Relaxed structures: MgBi2F12

Sheets with different numbers of (001) layers were taken from layered MgBi2F12, stacked as in the bulk. Indices refer to the conventional cell of the ordered crystal (P-1). Each sheet stands free in vacuum, and its atoms and in-plane lattice relaxed.

MgBi2F12 (P-1), relaxed in rVV10 (our DFT code):
{"group": "P-1", "cell": {"a": 5.083, "b": 5.513, "c": 8.764, "alpha": 74.03, "beta": 89.52, "gamma": 63.35}, "sites": [["Bi", "2i", 0.2657, 0.5166, 0.7284], ["F", "2i", 0.0036, 0.2551, 0.125], ["F", "2i", 0.0521, 0.2469, 0.4605], ["F", "2i", 0.0615, 0.2552, 0.8052], ["F", "2i", 0.4413, 0.7554, 0.0581], ["F", "2i", 0.4463, 0.7531, 0.3799], ["F", "2i", 0.4673, 0.7625, 0.7106], ["Mg", "1a", 0, 0, 0]]}

A sheet of MgBi2F12 (P-1), 1 layer, relaxed in HSE06+D3 (VASP):
15
Lattice="5.1429 -0.0055 0 -2.5079 4.869 0 0 0 20.6901" pbc="T T F"
F -0.927 2.486 6.536
F 0.876 4.643 7.122
F 1.696 1.947 7.799
Bi 0.127 3.097 8.059
F -1.479 4.132 8.792
F -0.566 1.601 9.282
F 1.035 3.838 9.754
Mg 0 0 10.345
F 1.6 1.025 10.936
F 3.201 3.262 11.408
F 4.114 0.732 11.898
Bi 2.508 1.767 12.631
F 0.939 2.916 12.891
F 1.759 0.22 13.568
F 3.562 2.378 14.154

A sheet of MgBi2F12 (P-1), 1 layer, relaxed in rVV10 (our DFT code):
15
Lattice="5.0734 -0.0198 0 -2.4875 4.9195 0 0 0 20.6901" pbc="T T F"
F -0.905 2.454 6.469
F 0.902 4.686 7.136
F 1.72 1.912 7.846
Bi 0.108 3.096 8.067
F -1.567 4.184 8.713
F -0.675 1.582 9.3
F 0.952 3.843 9.855
Mg 0 0 10.345
F 1.634 1.056 10.835
F 3.26 3.318 11.39
F 4.153 0.715 11.977
Bi 2.478 1.804 12.623
F 0.866 2.988 12.844
F 1.684 0.213 13.554
F 3.491 2.445 14.222

A sheet of MgBi2F12 (P-1), 1 layer, relaxed in r2SCAN+D3(BJ) (our DFT code):
15
Lattice="5.0194 -0.0184 0 -2.4599 4.867 0 0 0 20.6901" pbc="T T F"
F -0.882 2.439 6.535
F 0.895 4.617 7.189
F 1.692 1.905 7.894
Bi 0.111 3.063 8.1
F -1.522 4.126 8.75
F -0.641 1.575 9.305
F 0.948 3.803 9.84
Mg 0 0 10.345
F 1.611 1.045 10.851
F 3.201 3.273 11.385
F 4.081 0.723 11.94
Bi 2.448 1.786 12.59
F 0.867 2.943 12.796
F 1.664 0.232 13.501
F 3.442 2.41 14.155

A sheet of MgBi2F12 (P-1), 2 layers, relaxed in HSE06+D3 (VASP):
30
Lattice="5.1494 0.0076 0 -2.4984 4.8826 0 0 0 29.0391" pbc="T T F"
F -0.928 2.478 6.458
F 0.865 4.652 7.019
F 1.699 1.963 7.72
Bi 0.127 3.11 7.972
F -1.481 4.144 8.7
F -0.566 1.616 9.198
F 1.038 3.868 9.656
Mg 5.135 0.014 10.252
F 1.603 1.019 10.826
F 3.194 3.291 11.308
F 4.105 0.758 11.808
Bi 2.489 1.792 12.516
F 0.893 2.914 12.71
F 1.754 0.232 13.448
F 3.533 2.442 14.033
F 1.841 4.699 15.006
F 0.968 2.018 15.591
F -0.668 4.22 16.329
Bi 0.234 0.458 16.523
F 3.767 1.5 17.232
F 2.179 3.849 17.731
F 1.12 1.232 18.213
Mg 2.737 2.244 18.787
F -0.814 3.265 19.383
F 3.289 0.635 19.841
F 1.706 2.989 20.339
Bi 0.098 4.023 21.067
F 1.024 0.288 21.319
F -0.641 2.482 22.021
F 1.153 4.655 22.581

A sheet of MgBi2F12 (P-1), 2 layers, relaxed in rVV10 (our DFT code):
30
Lattice="5.0781 -0.009 0 -2.4795 4.9234 0 0 0 29.0391" pbc="T T F"
F -0.897 2.457 6.466
F 0.908 4.695 7.127
F 1.728 1.921 7.844
Bi 0.116 3.105 8.061
F -1.561 4.192 8.705
F -0.669 1.593 9.295
F 0.963 3.86 9.845
Mg 5.075 -0.004 10.336
F 1.641 1.052 10.82
F 3.262 3.335 11.383
F 4.147 0.733 11.965
Bi 2.471 1.819 12.607
F 0.839 2.983 12.759
F 1.681 0.203 13.51
F 3.515 2.477 14.186
F 1.762 4.694 14.853
F 0.997 2.054 15.529
F -0.641 4.197 16.28
Bi 0.207 0.438 16.432
F 3.609 1.515 17.074
F 2.014 3.836 17.656
F 1.037 1.205 18.219
Mg 2.681 2.251 18.703
F -0.764 3.321 19.194
F 3.347 0.664 19.744
F 1.759 2.988 20.334
Bi 0.082 4.075 20.978
F 0.949 0.336 21.195
F -0.709 2.486 21.912
F 1.095 4.723 22.573

A sheet of MgBi2F12 (P-1), 2 layers, relaxed in r2SCAN+D3(BJ) (our DFT code):
30
Lattice="5.0263 -0.0092 0 -2.4545 4.8663 0 0 0 29.0391" pbc="T T F"
F -0.881 2.441 6.558
F 0.895 4.622 7.206
F 1.695 1.911 7.914
Bi 0.114 3.068 8.12
F -1.52 4.127 8.772
F -0.638 1.58 9.327
F 0.955 3.811 9.856
Mg 5.019 -0.008 10.367
F 1.614 1.035 10.873
F 3.197 3.28 11.408
F 4.073 0.732 11.96
Bi 2.441 1.792 12.609
F 0.842 2.929 12.757
F 1.664 0.217 13.502
F 3.465 2.435 14.154
F 1.757 4.653 14.885
F 0.986 2.013 15.537
F -0.646 4.168 16.282
Bi 0.209 0.438 16.43
F 3.603 1.489 17.079
F 2.025 3.808 17.631
F 1.037 1.196 18.166
Mg 2.657 2.229 18.673
F -0.759 3.285 19.183
F 3.288 0.65 19.712
F 1.716 2.969 20.267
Bi 0.082 4.029 20.919
F 0.955 0.32 21.125
F -0.699 2.475 21.833
F 1.077 4.656 22.482
